Relaxed structures from a DFT study of interstitial Cl in SiC (P63mc)

They can include metastable forms and reference structures, such as a clean host or a free molecule. Learned potentials proposed many of the starting structures, and made any amorphous part.

A periodic cell (C48ClSi48, charge -1), relaxed in r2SCAN:
97
Lattice="0 0 10.0772 9.2335 5.3309 0 0 10.6619 0" pbc="T T T"
Si 1.544 2.683 0.001
Si 4.626 2.681 0.011
Si 0.008 5.341 0.011
Si 3.08 5.339 0.011
Si 6.152 5.352 0.008
Si 7.689 8.016 0.008
Si 6.166 10.681 0.011
Si 1.605 9.749 1.55
C 9.092 5.434 1.714
C 1.568 7.895 1.801
C 3.197 10.714 1.793
C 1.538 2.669 1.898
C 4.624 2.684 1.895
C 0.002 5.34 1.896
C 3.085 5.329 1.894
C 6.126 5.349 1.891
C 4.621 8.01 1.892
C 7.678 8.039 1.89
C 6.176 10.683 1.894
C 7.708 13.351 1.897
Si 1.54 4.454 2.516
Si 4.61 4.451 2.515
Si 7.675 4.489 2.494
Si 0.032 7.127 2.506
Si 3.071 7.112 2.506
Si 6.154 7.123 2.515
Si 9.195 7.127 2.494
Si 4.621 9.801 2.505
Si 7.697 9.798 2.515
Si 3.09 12.421 2.505
Si 6.16 12.456 2.516
Cl 1.064 10.099 3.471
C 4.611 4.449 4.412
C 1.539 4.453 4.409
C 7.681 4.475 4.438
C 0.021 7.138 4.419
C 3.08 7.114 4.415
C 6.154 7.124 4.409
C 9.206 7.127 4.44
C 4.624 9.792 4.416
C 7.697 9.799 4.412
C 3.073 12.426 4.42
C 6.157 12.455 4.407
Si 1.531 2.675 5.029
Si 4.62 2.676 5.036
Si 0.005 5.345 5.036
Si 3.079 5.333 5.035
Si 6.139 5.349 5.043
Si 4.622 8.009 5.026
Si 7.683 8.028 5.044
C 1.614 9.745 5.022
Si 6.167 10.684 5.035
Si 7.696 13.35 5.027
Si 9.149 5.393 5.238
Si 1.564 7.917 5.173
Si 3.175 10.703 5.181
C 1.542 2.689 6.909
C 4.625 2.686 6.924
C 0.003 5.339 6.925
C 3.081 5.335 6.922
C 6.144 5.351 6.927
C 4.63 8.005 6.905
C 7.684 8.023 6.928
C 6.168 10.681 6.922
C 7.69 13.338 6.906
C 1.548 7.957 7.021
C 3.133 10.7 7.027
C 9.186 5.375 7.057
Si 1.552 0.933 7.575
Si 0 3.563 7.561
Si 3.084 3.563 7.562
Si 6.162 3.575 7.56
Si 1.546 6.187 7.594
Si 4.61 6.235 7.562
Si 7.645 6.267 7.599
Si 3.112 8.882 7.571
Si 6.154 8.909 7.563
Si 4.665 11.59 7.594
Si 7.705 11.566 7.56
Si 9.216 14.207 7.572
C 1.556 0.954 9.415
C 1.546 6.196 9.448
C 7.657 6.26 9.443
C 3.139 8.869 9.412
C 4.66 11.586 9.447
C 9.199 14.197 9.409
C 3.091 3.567 9.459
C 6.16 3.576 9.457
C 4.614 6.228 9.456
C 6.163 8.911 9.456
C 9.232 8.899 9.458
C 7.708 11.561 9.457
Si 0.007 0.013 9.975
Si 1.549 8.011 10.006
Si 3.093 10.675 10.004
Si 4.631 8.005 10.076
Si 7.697 13.34 10.076

A periodic cell (C48ClSi48, charge +1), relaxed in r2SCAN:
97
Lattice="0 0 10.0772 9.2335 5.3309 0 0 10.6619 0" pbc="T T T"
Si 1.53 2.649 0.002
Si 0.004 5.331 0.015
Si 3.074 5.326 0.017
Si 4.62 7.995 0.011
Si 6.158 10.671 0.017
Si 4.617 13.325 0.016
Si 7.705 13.344 0.003
Cl 8.725 5.628 0.956
C 1.529 2.637 1.911
C 0.004 5.331 1.898
C 3.076 5.322 1.895
C 6.165 5.321 1.927
C 1.545 8 1.896
C 4.624 7.992 1.894
C 7.706 7.994 1.927
C 3.078 10.657 1.894
C 6.16 10.667 1.894
C 4.62 13.324 1.899
C 7.714 13.348 1.912
Si 1.539 4.441 2.524
Si 4.606 4.437 2.528
Si 0.009 7.106 2.535
Si 3.089 7.093 2.519
Si 6.156 7.106 2.544
Si 4.632 9.768 2.518
Si 7.691 9.785 2.528
C 0.056 10.625 2.499
Si 3.083 12.433 2.536
Si 6.155 12.437 2.525
Si 1.631 9.72 2.638
Si 0.022 1.853 2.726
Si 7.64 15.043 2.727
C 4.6 4.431 4.414
C 1.541 4.452 4.415
C 0.004 7.111 4.43
C 3.094 7.097 4.41
C 6.164 7.102 4.435
C 4.634 9.765 4.409
C 7.695 9.793 4.415
C 3.076 12.434 4.43
C 6.148 12.433 4.418
C 1.581 9.75 4.516
C 0.005 1.825 4.57
C 7.654 15.073 4.571
Si 0.003 5.333 5.048
Si 3.079 5.328 5.044
Si 4.625 7.993 5.044
Si 6.159 10.663 5.045
Si 4.616 13.324 5.049
Si 1.563 2.701 5.071
Si 6.11 5.322 5.06
Si 1.566 7.964 5.052
Si 7.68 8.041 5.06
Si 0.01 10.656 5.09
Si 3.121 10.656 5.051
Si 7.677 13.287 5.073
C 1.567 2.707 6.928
C 0.005 5.327 6.939
C 3.082 5.328 6.937
C 6.106 5.319 6.909
C 1.576 7.955 6.912
C 4.622 7.994 6.935
C 7.681 8.046 6.908
C 3.132 10.651 6.911
C 6.161 10.662 6.937
C 4.621 13.326 6.94
C 7.672 13.283 6.93
C 0.013 10.653 7.036
Si 7.582 6.285 7.434
Si 0.011 8.735 7.478
Si 1.675 11.617 7.477
Si 0.005 3.557 7.565
Si 3.1 3.568 7.585
Si 1.55 6.195 7.577
Si 4.601 6.224 7.576
Si 3.092 8.878 7.56
Si 6.146 8.899 7.575
Si 7.697 11.525 7.585
Si 4.644 11.555 7.576
Si 6.156 14.211 7.566
Si 0.046 10.636 9.124
C 7.583 6.286 9.241
C 0.022 8.8 9.33
C 1.623 11.577 9.327
C 0.003 3.549 9.459
C 3.079 3.552 9.477
C 1.544 6.213 9.469
C 4.602 6.219 9.468
C 3.085 8.883 9.453
C 6.15 8.902 9.469
C 4.625 11.552 9.468
C 7.699 11.552 9.477
C 6.162 14.217 9.46
Si 6.14 5.329 10.065
Si 1.551 7.998 10.072
Si 7.688 8.012 10.064
Si 3.081 10.653 10.07

A periodic cell (C48ClSi48, atomic moments summing to 0.4 μB), relaxed in r2SCAN:
97
Lattice="0 0 10.0772 9.2335 5.3309 0 0 10.6619 0" pbc="T T T"
Si 1.544 2.681 0.004
Si 4.631 2.686 0.009
Si 0.004 5.334 0.008
Si 3.082 5.331 0.008
Si 6.145 5.353 0.006
Si 4.627 8.007 0.002
Si 7.684 8.021 0.006
Si 6.172 10.684 0.009
Si 7.697 13.341 0.003
Si 1.607 9.746 1.607
C 9.117 5.416 1.689
C 1.565 7.905 1.778
C 3.188 10.707 1.768
C 1.539 2.669 1.898
C 4.623 2.68 1.894
C 0.004 5.34 1.894
C 3.083 5.331 1.892
C 6.133 5.35 1.891
C 4.62 8.009 1.892
C 7.68 8.031 1.89
C 6.174 10.682 1.893
C 7.706 13.348 1.897
Si 1.541 4.45 2.52
Si 4.611 4.45 2.519
Si 7.682 4.48 2.492
Si 0.024 7.128 2.506
Si 3.077 7.113 2.506
Si 6.152 7.125 2.521
Si 9.205 7.124 2.493
Si 4.625 9.793 2.504
Si 7.698 9.795 2.52
Si 3.084 12.426 2.506
Si 6.162 12.455 2.52
Cl 1.075 10.108 3.493
C 1.54 4.452 4.411
C 4.612 4.451 4.409
C 7.687 4.477 4.437
C 0.023 7.141 4.417
C 3.076 7.117 4.414
C 6.152 7.126 4.413
C 9.207 7.125 4.441
C 4.62 9.793 4.415
C 7.699 9.798 4.41
C 3.076 12.423 4.42
C 6.16 12.457 4.411
Si 1.534 2.674 5.033
Si 4.623 2.681 5.035
Si 0.005 5.344 5.034
Si 3.081 5.332 5.034
Si 6.138 5.35 5.042
Si 4.62 8.01 5.031
Si 7.681 8.03 5.044
C 1.612 9.748 5.034
Si 6.17 10.684 5.033
Si 7.698 13.351 5.033
Si 1.562 7.915 5.176
Si 3.178 10.706 5.186
Si 9.14 5.397 5.251
C 1.542 2.684 6.917
C 4.627 2.686 6.921
C 0.002 5.339 6.921
C 3.081 5.335 6.92
C 6.144 5.352 6.925
C 4.625 8.01 6.916
C 7.685 8.025 6.926
C 6.168 10.683 6.919
C 7.693 13.341 6.916
C 1.547 7.956 7.026
C 3.134 10.7 7.032
C 9.184 5.377 7.068
Si 1.553 0.929 7.577
Si 3.087 3.563 7.558
Si 6.161 3.579 7.558
Si 1.544 6.18 7.584
Si 4.609 6.234 7.559
Si 7.638 6.272 7.591
Si 3.104 8.886 7.574
Si 6.155 8.913 7.56
Si 9.231 8.896 7.559
Si 4.67 11.594 7.585
Si 7.706 11.563 7.557
Si 9.22 14.21 7.575
C 1.555 0.933 9.43
C 1.545 6.177 9.439
C 7.638 6.271 9.434
C 3.114 8.881 9.431
C 4.675 11.595 9.439
C 9.216 14.207 9.428
C 3.09 3.561 9.456
C 6.164 3.579 9.456
C 4.609 6.231 9.454
C 6.156 8.913 9.455
C 9.232 8.893 9.457
C 7.71 11.563 9.455
Si 9.197 5.37 9.948
Si 1.546 7.96 9.985
Si 3.132 10.699 9.982

A periodic cell (C48ClSi48, atomic moments summing to 0.4 μB), relaxed in r2SCAN:
97
Lattice="0 0 10.0772 9.2335 5.3309 0 0 10.6619 0" pbc="T T T"
Si 0.008 5.337 0.002
Si 9.226 5.341 0.017
Si 3.082 10.66 0.003
Si 7.677 13.338 0.009
C 3.103 5.286 1.84
C 4.698 8.017 1.814
C 1.551 2.656 1.88
C 0.013 5.335 1.899
C 6.157 5.334 1.883
C 1.587 7.98 1.907
C 7.725 8 1.876
C 0.003 10.66 1.895
C 3.086 10.653 1.89
C 6.17 10.658 1.885
C 4.62 13.302 1.873
C 7.678 13.335 1.884
Si 3.233 7.06 2.372
Si 0.014 1.776 2.521
Si 1.555 4.43 2.512
Si 4.642 4.402 2.503
Si 7.691 4.445 2.518
Si 6.199 7.111 2.505
Si 1.544 9.77 2.527
Si 4.629 9.768 2.503
Si 7.705 9.769 2.52
Si 3.082 12.426 2.519
Si 6.151 12.426 2.523
Si 9.202 12.45 2.525
C 3.624 6.837 4.223
C 4.71 4.309 4.397
C 1.57 4.395 4.41
C 7.672 4.459 4.404
C 6.238 7.104 4.404
C 9.23 7.13 4.411
C 4.61 9.753 4.405
C 7.686 9.755 4.412
C 1.5 9.883 4.405
C 3.071 12.416 4.413
C 6.104 12.397 4.412
C 8.977 12.432 4.417
Cl 1.966 7.009 4.468
Si 1.54 2.636 5.033
Si 3.228 5.145 5.033
Si 6.169 5.328 5.031
Si 7.728 8.003 5.038
Si 3.07 10.649 5.042
Si 9.204 10.647 5.042
Si 6.159 10.65 5.034
Si 4.612 13.252 5.04
Si 9.181 5.385 5.057
Si 4.749 8.008 5.052
Si 7.564 13.353 5.073
Si 0.864 8.441 5.344
C 1.534 2.669 6.92
C 4.601 2.657 6.925
C 3.088 5.334 6.9
C 6.149 5.341 6.922
C 4.613 8.007 6.921
C 7.691 8.014 6.922
C 3.07 10.669 6.926
C 6.149 10.668 6.919
C 9.228 10.673 6.923
C 9.21 5.381 6.957
C 1.49 8.047 7.042
C 7.636 13.337 6.965
Si 1.533 6.237 7.541
Si 4.618 6.228 7.545
Si 1.531 0.902 7.569
Si 3.069 3.546 7.55
Si 0.002 3.562 7.556
Si 6.121 3.564 7.574
Si 7.679 6.249 7.571
Si 3.066 8.9 7.558
Si 6.163 8.902 7.551
Si 4.611 11.549 7.561
Si 7.682 11.56 7.564
Si 9.166 14.261 7.609
C 3.079 3.544 9.433
C 0.009 3.559 9.45
C 1.546 6.22 9.444
C 4.617 6.227 9.433
C 6.178 8.9 9.429
C 6.14 3.566 9.459
C 7.688 6.229 9.46
C 3.091 8.892 9.451
C 1.54 11.548 9.461
C 4.621 11.547 9.451
C 7.7 11.559 9.459
C 9.211 14.233 9.491
Si 3.081 5.314 10.043
Si 4.646 8.014 10.032
Si 1.542 2.663 10.073
Si 6.149 5.341 10.075
Si 1.542 8.004 10.075
Si 7.704 8.006 10.071
Si 6.163 10.665 10.075
Si 4.613 13.321 10.07

A periodic cell (C48ClSi48, charge -1), relaxed in r2SCAN:
97
Lattice="0 0 10.0772 9.2335 5.3309 0 0 10.6619 0" pbc="T T T"
Si 4.628 2.681 0.009
Si 3.089 5.346 0.008
Si 3.069 10.663 0.001
Si 9.223 10.668 0.001
C 7.638 8.005 1.83
C 9.206 15.954 1.83
C 1.51 2.657 1.92
C 4.621 2.67 1.885
C 3.076 5.345 1.884
C 6.153 5.338 1.867
C 1.522 7.998 1.88
C 4.585 8.008 1.87
C 3.062 10.665 1.882
C 6.139 10.659 1.881
C 9.22 10.661 1.883
C 7.681 13.307 1.87
Si 9.149 7.069 2.396
Si 3.082 1.781 2.527
Si 1.536 4.458 2.527
Si 4.618 4.452 2.504
Si 3.056 7.119 2.525
Si 6.108 7.109 2.497
Si 1.517 9.779 2.498
Si 4.596 9.779 2.518
Si 7.681 9.765 2.498
Si 6.147 12.428 2.525
Si 9.22 12.433 2.518
Si 7.665 15.075 2.496
C 8.724 6.82 4.163
C 4.646 4.468 4.374
C 1.591 4.587 4.377
C 6.003 7.101 4.391
C 3.047 7.156 4.412
C 7.691 9.739 4.396
C 1.501 9.8 4.397
C 4.598 9.781 4.409
C 3.22 12.424 4.377
C 6.175 12.4 4.412
C 9.223 12.432 4.409
C 7.604 14.989 4.39
Si 0.017 5.314 5.03
Si 6.13 5.324 5.021
Si 1.516 8.003 5.029
Si 4.545 8.026 5.035
Si 7.486 7.977 4.999
Si 3.064 10.698 5.031
Si 6.144 10.651 5.029
Si 7.677 13.264 5.034
Si 9.107 15.835 4.998
Si 3.131 5.383 5.064
Si 4.681 13.36 5.065
Cl 0.596 2.135 5.29
Si 2.344 3.138 5.292
C 0.007 5.332 6.921
C 6.152 5.337 6.916
C 9.213 5.32 6.909
C 1.531 8.011 6.915
C 4.608 8.027 6.916
C 7.666 7.998 6.909
C 3.075 10.681 6.921
C 6.158 10.66 6.915
C 7.71 13.318 6.914
C 3.104 5.412 6.963
C 4.693 13.323 6.963
C 1.632 2.729 7.16
Si 7.685 6.223 7.54
Si 3.068 8.896 7.548
Si 6.14 8.898 7.545
Si 7.692 11.55 7.549
Si 9.229 14.209 7.543
Si 1.551 0.908 7.584
Si 0.015 3.568 7.584
Si 3.172 3.616 7.57
Si 1.551 6.24 7.562
Si 4.627 6.265 7.564
Si 4.633 11.562 7.562
Si 6.195 14.214 7.564
C 7.695 6.228 9.429
C 3.066 8.889 9.442
C 6.136 8.9 9.431
C 7.684 11.551 9.443
C 9.229 14.204 9.43
C 3.114 3.583 9.488
C 6.17 3.568 9.454
C 1.534 6.221 9.457
C 4.629 6.237 9.454
C 9.215 8.896 9.471
C 1.532 11.543 9.471
C 4.608 11.558 9.457
Si 7.666 8.01 10.044
Si 9.223 15.974 10.044
Si 1.546 2.679 10.071
Si 6.162 5.343 10.066
Si 1.53 7.997 10.07
Si 4.604 8.009 10.066
Si 6.143 10.667 10.071
Si 7.692 13.324 10.066

A periodic cell (C48ClSi48, charge -1), relaxed in r2SCAN:
97
Lattice="0 0 10.0772 9.2335 5.3309 0 0 10.6619 0" pbc="T T T"
Si 0.012 5.336 -0.001
Si 9.226 5.336 0.009
Si 3.086 10.662 0.002
Si 7.687 13.342 0
C 3.103 5.284 1.841
C 4.697 8.016 1.816
C 1.552 2.655 1.885
C 0.015 5.328 1.891
C 6.153 5.335 1.877
C 1.586 7.981 1.901
C 7.724 8 1.879
C 0.004 10.659 1.89
C 3.091 10.653 1.885
C 6.171 10.658 1.887
C 4.622 13.303 1.874
C 7.68 13.337 1.877
Si 3.227 7.06 2.379
Si 0.013 1.77 2.529
Si 1.553 4.431 2.514
Si 4.642 4.403 2.507
Si 7.688 4.448 2.516
Si 6.197 7.108 2.508
Si 1.547 9.771 2.532
Si 4.629 9.768 2.507
Si 7.708 9.77 2.524
Si 3.084 12.423 2.522
Si 6.158 12.429 2.529
Si 9.202 12.444 2.525
C 3.619 6.842 4.224
C 4.702 4.312 4.399
C 1.566 4.391 4.409
C 7.655 4.468 4.389
C 6.237 7.103 4.405
C 9.23 7.111 4.418
C 7.683 9.747 4.415
C 4.614 9.755 4.407
C 1.516 9.881 4.394
C 3.074 12.417 4.415
C 6.118 12.405 4.415
C 8.972 12.406 4.396
Cl 1.953 7.028 4.475
Si 1.537 2.63 5.035
Si 3.218 5.151 5.03
Si 6.165 5.327 5.029
Si 7.73 7.994 5.04
Si 3.066 10.645 5.039
Si 9.201 10.646 5.037
Si 6.162 10.655 5.033
Si 4.618 13.253 5.041
Si 9.182 5.339 5.081
Si 4.749 8.009 5.052
Si 7.601 13.373 5.089
Si 0.808 8.468 5.373
C 1.537 2.673 6.921
C 4.6 2.657 6.924
C 3.089 5.329 6.899
C 6.149 5.34 6.924
C 4.619 8.008 6.921
C 7.689 8.019 6.923
C 3.068 10.668 6.929
C 6.148 10.667 6.919
C 9.229 10.673 6.923
C 9.207 5.413 6.978
C 1.516 8.032 7.049
C 7.618 13.327 6.981
Si 3.07 3.546 7.544
Si 1.541 6.242 7.54
Si 4.615 6.231 7.54
Si 6.162 8.902 7.545
Si 9.168 14.264 7.547
Si 1.528 0.909 7.572
Si 0.003 3.559 7.553
Si 6.12 3.558 7.576
Si 7.681 6.259 7.577
Si 3.068 8.891 7.558
Si 4.612 11.549 7.558
Si 7.679 11.563 7.564
C 3.08 3.545 9.434
C 0.011 3.557 9.449
C 1.546 6.217 9.444
C 4.614 6.23 9.43
C 6.179 8.9 9.43
C 4.625 11.547 9.449
C 6.139 3.567 9.462
C 7.682 6.231 9.465
C 3.095 8.895 9.453
C 1.545 11.55 9.464
C 7.702 11.556 9.459
C 9.213 14.235 9.467
Si 3.08 5.317 10.045
Si 4.645 8.015 10.033
Si 1.543 2.661 10.076
Si 6.145 5.342 10.073
Si 1.538 8.008 10.065
Si 7.705 8.005 10.073
Si 6.166 10.667 10.075
Si 4.615 13.32 10.07

A periodic cell (C92ClSi92, charge -1), relaxed in r2SCAN:
185
Lattice="1.5389 7.9964 10.0772 10.7724 7.9964 0 -9.2335 10.6619 0" pbc="T T T"
Si -1.55 2.671 0.009
Si 1.538 2.664 0.001
Si -3.086 5.34 0.013
Si 0.002 5.331 0.009
Si -4.626 8 0
Si 1.543 7.995 0.015
Si 7.693 8.006 -0.001
Si -0.004 10.657 0.008
Si 3.075 10.661 0.006
Si 6.148 10.671 0.013
Si -1.541 13.323 -0.001
Si 1.535 13.324 0.003
Si 4.611 13.331 0.005
C 3.098 5.281 1.847
C 4.688 8.014 1.823
C 1.542 2.655 1.887
C 0.004 5.33 1.898
C -4.629 7.997 1.886
C -1.559 8.003 1.875
C 1.58 7.978 1.916
C 7.714 7.996 1.887
C -6.157 10.654 1.884
C -3.087 10.655 1.871
C -0.007 10.653 1.89
C 3.079 10.656 1.89
C 6.159 10.665 1.9
C 9.234 10.666 1.897
C -4.611 13.301 1.875
C -1.54 13.318 1.887
C 1.535 13.319 1.892
C 4.613 13.326 1.892
C 7.693 13.334 1.901
C -3.069 15.985 1.886
C 0.003 15.988 1.888
C 3.071 15.99 1.885
C 1.544 18.657 1.879
Si 3.223 7.056 2.387
Si -1.54 4.442 2.53
Si 1.545 4.429 2.516
Si -3.094 7.114 2.536
Si -0.041 7.111 2.533
Si 6.194 7.105 2.51
Si -4.622 9.77 2.52
Si -1.557 9.773 2.521
Si 1.537 9.772 2.539
Si 4.621 9.771 2.511
Si 7.7 9.771 2.522
Si 10.771 9.769 2.517
Si -6.154 12.426 2.517
Si -3.075 12.419 2.517
Si -0.005 12.429 2.535
Si 3.076 12.432 2.526
Si 6.154 12.441 2.526
Si -4.591 15.063 2.505
Si -1.53 15.095 2.518
Si 1.537 15.096 2.52
Si 4.607 15.104 2.52
Si 0.015 17.768 2.515
Si 3.076 17.768 2.514
C 3.613 6.838 4.233
C 1.561 4.391 4.411
C -0.28 7.064 4.399
C -4.638 9.768 4.416
C -1.607 9.797 4.394
C 4.61 9.758 4.41
C 7.691 9.762 4.416
C 1.507 9.892 4.399
C -6.152 12.414 4.414
C -3.064 12.408 4.412
C 3.076 12.436 4.418
C 6.142 12.432 4.418
C 9.208 12.41 4.419
C -0.024 12.455 4.424
C -4.516 14.974 4.397
C -1.522 15.099 4.411
C 1.535 15.096 4.413
C 4.585 15.102 4.413
C 7.615 15.105 4.424
C -2.988 17.757 4.407
C 0.027 17.76 4.411
C 3.074 17.761 4.412
C 1.533 20.42 4.414
Cl 1.941 7.018 4.481
Si -0.044 5.31 5.043
Si 9.225 10.648 5.041
Si -3.101 10.656 5.04
Si 3.059 10.656 5.043
Si 6.15 10.657 5.036
Si -4.587 13.254 5.045
Si -1.543 13.329 5.043
Si 1.528 13.318 5.041
Si 4.603 13.326 5.039
Si 7.676 13.33 5.04
Si -6.009 15.809 5.032
Si -3.045 15.974 5.033
Si 0.008 15.986 5.04
Si 3.06 15.986 5.04
Si 6.111 15.99 5.041
Si 1.546 18.648 5.041
Si 4.606 18.643 5.042
Si -1.493 18.651 5.039
Si 3.076 21.292 5.037
Si -1.646 8.046 5.093
Si 4.75 8.004 5.054
Si -0.072 10.67 5.09
Si 0.805 8.47 5.379
C -3.097 10.67 6.935
C 3.063 10.667 6.929
C 6.151 10.659 6.922
C -4.624 13.32 6.933
C -1.56 13.349 6.931
C 1.536 13.337 6.93
C 4.611 13.327 6.927
C 7.685 13.319 6.927
C 10.763 13.332 6.927
C -6.145 15.99 6.902
C -3.084 16 6.922
C -0.004 15.991 6.929
C 3.064 15.994 6.929
C 6.123 15.999 6.929
C -4.619 18.664 6.924
C -1.534 18.659 6.927
C 1.538 18.656 6.931
C 4.606 18.66 6.932
C -0.002 21.318 6.929
C 3.073 21.319 6.929
C -0.036 10.746 6.988
C 9.149 15.986 6.979
C 1.51 8.03 7.058
Si 4.607 11.547 7.548
Si 6.151 14.217 7.549
Si -7.7 16.9 7.545
Si -0.077 8.936 7.55
Si 3.06 8.891 7.564
Si 7.69 11.547 7.554
Si -1.566 11.585 7.585
Si 1.522 11.569 7.576
Si -3.09 14.225 7.559
Si -0.007 14.214 7.562
Si 3.072 14.218 7.557
Si 9.212 14.223 7.569
Si -4.621 16.889 7.551
Si -1.541 16.882 7.553
Si 1.531 16.88 7.564
Si 4.597 16.884 7.559
Si 7.656 16.89 7.574
Si -3.077 19.548 7.556
Si 0.001 19.544 7.563
Si 3.071 19.546 7.566
Si 6.144 19.546 7.57
Si 1.536 22.214 7.557
Si 4.61 22.209 7.558
C 4.617 11.538 9.436
C 6.158 14.216 9.44
C -4.624 16.884 9.446
C -1.548 16.879 9.443
C -3.08 19.543 9.443
C 3.075 24.874 9.447
C 3.081 8.891 9.459
C -1.556 11.566 9.476
C 1.538 11.553 9.468
C -3.086 14.222 9.455
C -0.003 14.214 9.459
C 3.079 14.216 9.454
C 9.233 14.215 9.462
C 1.537 16.876 9.46
C 4.614 16.883 9.451
C 7.694 16.902 9.452
C 10.747 16.901 9.469
C -0.003 19.542 9.455
C 3.074 19.544 9.459
C 6.147 19.551 9.462
C -1.54 22.209 9.45
C 1.536 22.209 9.453
C 4.611 22.214 9.452
Si 4.62 13.308 10.049
Si 6.173 16.004 10.04
Si 1.526 8.006 10.059
Si 7.694 13.326 10.073
Si -0.011 15.993 10.076
Si -4.623 18.66 10.073
Si -1.547 18.655 10.069
Si -3.079 21.315 10.067
Si 1.54 23.988 10.075
Si 4.609 23.993 10.073

A periodic cell (C92ClSi92, charge +1), relaxed in r2SCAN:
185
Lattice="1.5389 7.9964 10.0772 10.7724 7.9964 0 -9.2335 10.6619 0" pbc="T T T"
Si -3.08 5.332 0.006
Si 0 5.32 0.011
Si 3.077 5.324 0.008
Si 6.157 5.334 0.005
Si -4.615 7.996 0.004
Si -1.537 7.989 0.014
Si 1.539 7.991 0.011
Si 4.61 7.992 0.007
Si -3.076 10.662 0.014
Si 0.004 10.664 0.018
Si 3.083 10.663 0.014
Si 6.161 10.659 0.007
Si -4.625 13.324 0.014
Si -1.542 13.335 0.014
Si 1.545 13.339 0.012
Si 4.628 13.328 0.011
Cl 10.261 8.292 0.949
C 1.526 2.63 1.902
C -0.001 5.317 1.899
C 3.082 5.321 1.895
C -4.622 7.999 1.89
C -1.539 7.99 1.899
C 1.541 7.99 1.896
C 4.617 7.993 1.894
C 7.711 7.992 1.916
C 9.243 10.65 1.917
C -6.167 10.66 1.892
C -3.077 10.664 1.897
C 0.005 10.664 1.902
C 3.082 10.664 1.899
C 6.165 10.657 1.895
C -4.62 13.32 1.899
C -1.537 13.335 1.896
C 1.543 13.341 1.895
C 4.621 13.327 1.895
C 7.689 13.323 1.89
C -3.068 15.996 1.891
C 0.021 16.024 1.905
C 3.075 16.006 1.891
Si -1.553 4.439 2.525
Si 1.544 4.429 2.519
Si -3.087 7.103 2.513
Si 0.003 7.101 2.519
Si 3.078 7.103 2.518
Si 6.158 7.11 2.523
Si -4.611 9.775 2.524
Si -1.539 9.773 2.517
Si 1.543 9.769 2.52
Si 4.623 9.774 2.519
Si -6.155 12.431 2.542
Si -3.075 12.44 2.528
Si 0.005 12.45 2.516
Si 3.079 12.446 2.519
Si 6.155 12.434 2.526
Si -4.605 15.098 2.518
Si -1.53 15.108 2.526
Si 1.545 15.113 2.542
Si 4.618 15.099 2.524
C 1.588 18.632 2.494
Si 7.696 9.771 2.551
Si 3.164 17.721 2.65
Si -0.061 17.713 2.734
Si 1.557 20.518 2.733
C 1.546 4.436 4.414
C 0.002 7.103 4.418
C 3.083 7.104 4.417
C -4.617 9.775 4.421
C -1.539 9.773 4.403
C 1.543 9.769 4.418
C 4.623 9.773 4.409
C 7.7 9.767 4.449
C -6.158 12.435 4.441
C -3.073 12.435 4.421
C 6.152 12.434 4.421
C 9.217 12.436 4.416
C 0.004 12.456 4.399
C 3.077 12.451 4.406
C -4.598 15.094 4.405
C -1.531 15.102 4.424
C 1.541 15.116 4.439
C 4.612 15.103 4.422
C 7.676 15.097 4.398
C -3.069 17.763 4.413
C 3.111 17.753 4.521
C -0.039 17.744 4.573
C 1.541 20.487 4.573
Si -0.012 5.315 5.01
Si -1.563 7.986 4.993
Si 1.545 7.99 5.024
Si 4.636 7.991 5.008
Si -3.075 10.66 5.039
Si -0.002 10.684 4.994
Si 3.085 10.679 5.006
Si -4.608 13.322 5.047
Si -1.536 13.327 5.041
Si 1.541 13.333 5.042
Si 4.617 13.328 5.043
Si 7.684 13.328 5.04
Si -6.132 15.977 5.006
Si -3.068 15.988 5.041
Si 6.149 15.993 5.04
Si 6.156 10.662 5.051
Si 9.214 10.682 5.104
Si -0.006 15.967 5.108
Si 3.085 15.979 5.09
Si -1.561 18.659 5.103
Si 1.541 18.659 5.116
Si 4.636 18.66 5.09
Si 3.099 21.342 5.105
C -3.074 10.659 6.929
C -0.004 10.703 6.859
C 3.088 10.696 6.88
C 6.152 10.663 6.942
C -4.602 13.321 6.937
C -1.534 13.331 6.931
C 1.542 13.326 6.934
C 4.617 13.332 6.934
C 7.688 13.326 6.931
C 10.747 13.298 6.883
C -6.116 15.962 6.878
C -3.067 15.99 6.93
C 6.147 15.992 6.93
C 9.191 15.973 6.858
C -4.573 18.645 6.879
C 1.549 7.988 6.983
C 0.004 15.976 6.978
C 3.078 15.983 6.967
C -1.541 18.661 6.976
C 1.546 18.658 6.986
C 4.629 18.663 6.967
C -0.016 21.327 6.977
C 3.095 21.332 6.977
Si -0.109 8.945 7.396
Si 3.201 8.948 7.442
Si -7.685 16.739 7.443
Si 1.539 11.551 7.539
Si 9.228 14.213 7.538
Si -4.603 16.877 7.542
Si -1.544 11.56 7.551
Si 4.622 11.564 7.564
Si 7.684 11.556 7.585
Si -3.069 14.216 7.565
Si 0.004 14.204 7.583
Si 3.079 14.209 7.579
Si 6.153 14.219 7.565
Si -1.535 16.877 7.585
Si 1.542 16.875 7.596
Si 4.616 16.88 7.58
Si 7.68 16.879 7.551
Si 0 19.547 7.597
Si 3.089 19.548 7.597
Si 6.168 19.546 7.579
Si -3.067 19.551 7.579
Si 1.534 22.202 7.581
Si 4.642 22.2 7.578
Si 1.581 7.969 9.105
C 10.661 16.943 9.208
C 3.158 8.909 9.297
C 3.098 24.792 9.298
C 1.536 11.537 9.441
C 9.239 14.221 9.44
C -4.611 16.882 9.439
C 4.604 11.543 9.464
C -1.542 11.558 9.45
C -3.073 14.219 9.457
C 0.004 14.205 9.471
C 3.077 14.206 9.47
C 6.154 14.213 9.459
C -1.537 16.879 9.472
C 1.54 16.879 9.481
C 4.614 16.88 9.47
C 7.683 16.877 9.453
C -3.08 19.544 9.47
C 6.164 19.547 9.47
C 0.002 19.551 9.481
C 3.083 19.554 9.481
C -1.548 22.216 9.472
C 1.538 22.227 9.474
C 4.633 22.217 9.469
Si 9.222 15.994 10.05
Si 3.062 10.639 10.066
Si -0.008 10.667 10.051
Si -4.62 18.649 10.065
Si 1.548 24.015 10.07
Si 4.628 23.999 10.064
